Relaxed surfaces of CdGeGa6As8 (Imm2)

Miller indices refer to the conventional cell with roughly a = 8.1 Å, b = 8.1 Å, c = 11.4 Å. A slab's termination, or an adsorbate's site, needn't be the most stable one. Unless it was free, the lattice is the bulk crystal's, which may come from another functional.

A (010) slab (24 As, 3 Cd, 18 Ga and 3 Ge atoms), relaxed in r2SCAN with the first 16 atoms held:
48
Lattice="8.1019 0 0 0 11.4353 0 0 0 24.5895" pbc="T T F"
As 4.051 7.169 11.246
As 4.051 1.433 11.324
Ga 1.958 2.852 11.316
Ga 6.144 2.852 11.316
As 0 7.15 11.307
Ga 2.093 8.569 11.316
Ga 6.009 8.569 11.316
As 0 1.452 11.386
Ga 0 0.032 13.344
As 1.999 4.243 13.344
As 6.103 4.243 13.344
Ge 0 5.654 13.344
Cd 4.051 5.768 13.344
As 2.008 9.992 13.344
As 6.094 9.992 13.344
Ga 4.051 11.374 13.344
As 0 1.561 6.681
As 4.051 6.918 7.016
As 4.051 1.243 7.215
As 0 7.042 7.198
Ga 1.962 2.526 7.68
Ga 6.14 2.526 7.68
Ga 2.104 8.151 7.772
Ga 5.998 8.151 7.772
Cd 0 0.272 9.02
Ga 4.051 5.76 9.22
As 2.033 4.31 9.331
As 6.069 4.31 9.331
Ga 0 5.706 9.264
As 2.018 10.026 9.301
As 6.084 10.026 9.301
Ge 4.051 11.388 9.305
As 4.051 1.456 15.321
As 0 1.416 15.35
Ga 1.939 2.858 15.401
Ga 6.163 2.858 15.401
As 0 7.188 15.363
Ga 2.07 8.636 15.436
Ga 6.032 8.636 15.436
As 4.051 7.244 15.452
Ga 0 5.269 16.896
Ga 4.051 5.343 16.879
Ge 4.051 11.03 16.936
Cd 0 11.054 17.157
As 2.04 4.121 17.525
As 6.062 4.121 17.525
As 2.19 9.784 17.661
As 5.912 9.784 17.661

A (112) slab (24 As, 3 Cd, 18 Ga and 3 Ge atoms), relaxed in r2SCAN with the first 16 atoms held:
48
Lattice="8.0963 0 0 0.0095 11.4645 0 0 0 24.5947" pbc="T T F"
As 0.025 9.993 11.238
Ga 2.092 2.83 11.328
Ge 6.066 2.878 11.334
As 0.046 4.317 11.291
As 4.069 4.292 11.334
Ga 6.138 8.61 11.266
Ga 2.028 8.658 11.26
As 4.092 10.031 11.307
Cd 0.077 0.013 13.277
Ga 4.051 0.061 13.285
As 2.118 1.496 13.332
As 6.07 1.465 13.332
As 2.069 7.173 13.306
As 6.101 7.191 13.314
Ga 4.123 5.698 13.352
Ga 8.099 5.746 13.357
As 4.065 4.135 6.649
As 0.032 4.438 7.086
As 0.08 10.226 7.054
As 4.053 10.172 7.157
Ga 2.075 3.193 7.622
Ga 6.069 3.229 7.612
Ge 2.026 8.967 7.773
Ga 6.157 8.992 7.786
Cd 4.113 5.495 8.938
Ga 8.089 5.746 9.189
Ga 4.042 -0.001 9.319
As 2.045 1.428 9.306
As 6.096 1.426 9.299
As 2.052 7.123 9.278
As 6.105 7.146 9.282
Ga 0.063 11.44 9.283
Ga 6.066 2.915 15.346
As 0.027 9.918 15.339
As 4.117 9.977 15.279
Ga 2.114 2.888 15.356
As 0.044 4.304 15.352
As 4.085 4.315 15.355
Ge 2.056 8.565 15.416
Ga 6.135 8.451 15.499
Ga 0.079 0.343 16.809
Ga 4.057 0.399 16.821
Ga 0.008 6.205 16.912
Cd 4.136 6.135 17.155
As 6.126 1.528 17.393
As 2.055 1.585 17.476
As 1.961 7.489 17.561
As 6.253 7.462 17.723

A (100) slab (24 As, 3 Cd, 18 Ga and 3 Ge atoms), relaxed in r2SCAN with the first 16 atoms held:
48
Lattice="8.1114 0 0 0 11.4353 0 0 0 24.5748" pbc="T T F"
Ga 2.028 8.584 11.241
Ga 6.083 8.584 11.241
As 4.056 1.443 11.291
As 0 1.474 11.335
As 0 7.16 11.326
As 4.056 7.192 11.282
Ga 2.027 2.866 11.376
Ga 6.084 2.866 11.376
Ge 0 0.063 13.334
Ga 4.056 0.062 13.334
As 1.958 4.266 13.334
As 6.154 4.266 13.334
Ga 0 5.685 13.334
Cd 4.056 5.667 13.334
As 2.036 10.003 13.334
As 6.075 10.003 13.334
As 0 1.638 6.76
As 4.056 1.306 7.111
As 4.056 6.848 7.121
As 0 6.979 7.089
Ga 2.034 2.556 7.647
Ga 6.078 2.556 7.647
Ga 2.043 8.138 7.773
Ga 6.068 8.138 7.773
Cd 0 0.167 8.983
Ga 4.056 11.419 9.228
Ge 4.056 5.73 9.298
Ga 0 5.82 9.259
As 2.054 10.021 9.252
As 6.058 10.021 9.252
As 2.008 4.321 9.357
As 6.103 4.321 9.357
Ga 2.007 2.828 15.285
Ga 6.104 2.828 15.285
As 0 7.261 15.278
As 4.056 7.36 15.345
As 0 1.409 15.398
As 4.056 1.422 15.379
Ga 1.989 8.72 15.548
Ga 6.123 8.72 15.548
Ge 4.056 5.458 16.719
Ga 0 5.401 16.784
Ga 4.056 10.973 16.989
Cd 0 11.005 17.236
As 2.074 4.214 17.402
As 6.037 4.214 17.402
As 2.162 9.739 17.737
As 5.95 9.739 17.737

A (031) slab (32 As, 4 Cd, 24 Ga and 4 Ge atoms), relaxed in r2SCAN with the first 32 atoms held:
64
Lattice="8.1019 0 0 -4.0509 17.6258 0 0 0 23.936" pbc="T T F"
Ga 0 7.371 9.843
Ga 4.051 7.462 9.821
Ga -1.958 16.237 9.831
Ga 1.958 16.237 9.831
As 2.043 6.027 10.161
As 6.059 6.027 10.161
As 0 14.89 10.221
As 4.051 14.858 10.165
Cd 0 1.916 11.133
Ga -2.093 10.672 11.146
Ga 2.093 10.672 11.146
Ge 4.051 1.805 11.159
As 4.051 9.294 11.4
As 2.052 0.432 11.484
As 6.05 0.432 11.484
As 0 9.289 11.464
Ga 1.958 5.108 12.462
Ga 6.144 5.108 12.462
Ga 4.051 13.868 12.474
Ga 0 13.959 12.452
As 4.051 3.729 12.796
As -2.008 12.524 12.792
As 2.008 12.524 12.792
As 0 3.762 12.852
Ge 0 8.302 13.79
Cd 4.051 8.413 13.764
Ga -1.958 17.17 13.777
Ga 1.958 17.17 13.777
As 0 15.791 14.031
As 1.999 6.929 14.115
As 6.103 6.929 14.115
As 4.051 15.787 14.095
As 4.051 7.98 7.386
As -2.033 16.874 7.401
As 2.033 16.874 7.401
As 0 8.142 7.488
Ga 4.051 0.477 7.698
Ga 0 0.516 7.755
Ga -2.094 9.371 7.792
Ga 2.094 9.371 7.792
Ge 4.051 13.123 8.223
As 0 2.874 8.302
As 4.051 2.688 8.781
As -2.199 11.55 8.809
As 2.199 11.55 8.809
Cd 0 12.797 8.757
Ga 1.988 3.99 8.962
Ga 6.113 3.99 8.962
Ga -2.055 11.367 15.004
Ga 2.055 11.367 15.004
Ga 4.051 2.533 15.095
Ga 0 2.588 15.112
As 2.017 1.211 15.531
As 6.085 1.211 15.531
As 0 10.016 15.546
As 4.051 10.148 15.793
Ga 1.941 5.343 15.98
Ga 6.16 5.343 15.98
Ge 4.051 14.204 15.95
Cd 0 14.251 16.079
As 4.051 4.416 16.729
As -2.199 13.067 16.885
As 2.199 13.067 16.885
As 0 4.318 16.958
